KFeI4 (P-4)

KFeI4 was modelled from AgFeI4 (I-4; itself a constructed crystal) by replacing Ag by Na, then replacing Na by K.

Method
We optimised the atoms and lattice with plane-wave PBEsol in our DFT code, keeping the symmetry. We then ran the hybrid HSE06 (Quantum ESPRESSO) on the result.

Computing times, on virtual CPUs of a shared AMD EPYC server
Method | k-points | One run
PBEsol (our DFT code) | 4×4×2 | 1.7 min on 1 CPU
TASK (VASP) | 4×4×2 | not given
r2SCAN50 (VASP) | 2×2×1 | not given
HSE06 (Quantum ESPRESSO) | 2×2×1 | not given
One run is the wall time to compute the 12-atom cell from scratch, at fixed geometry with those k-points, plus any analysis of its bands, orbitals and charges, which differs between methods.

An atom moved by 0.9 Å as the cell relaxed, so its bonds may not be those that it was built with. The cell's proportions changed by 126% as it relaxed. To within 0.02 Å, the relaxed crystal has the higher symmetry I-4. In a test of crystals so near a higher symmetry, about one in twenty had stopped over 1 meV per atom short of its minimum. Spin-orbit coupling is left out of the properties listed below, though the crystal holds I. The formation energy's elemental references include the I2 molecule. Bulk KFeI4 was computed with one antiparallel order, which can lower its symmetry. At its relaxed geometry under PBEsol, the parallel order ends about 35 meV per magnetic atom higher, and no other order was tried.

Structure
{"space_group": "P-4 (No. 81)", "abc_angstrom": [8.722, 8.722, 6.387], "angles": [90, 90, 90], "sites": [["Fe", "1b", 0, 0, 0.5], ["K", "2g", 0, 0.5, 0.2486], ["I", "4h", 0.1295, 0.1962, 0.7288], ["I", "4h", 0.3706, 0.3036, 0.2287], ["Fe", "1c", 0.5, 0.5, 0]]}

Properties
Band gap (eV): PBEsol gives 0.75, HSE06 gives 2.35
Formation energy (eV/atom): PBEsol gives −0.766
Volume per atom (Å³): PBEsol gives 40.49
Harmonic-mean hole mass (m_e): PBEsol gives 1.56

In PBEsol the gap is nearly direct in this ordered cell; the valence edge is mainly I p; the conduction edge is mainly Fe d. r2SCAN50 typically makes a semiconductor's gap 2.2 eV too wide. The hybrid r2SCAN50 in the program VASP disagrees on the band gap, giving 5.16 eV. r2SCAN in our DFT code has no result, as its relaxation didn't settle in 14 steps. The hybrid HSE06 in our DFT code has no result, as its relaxation didn't settle in 14 steps.

Stability
At 0 K, PBEsol finds it unstable, with imaginary vibration at the zone centre (down to 33i cm⁻¹).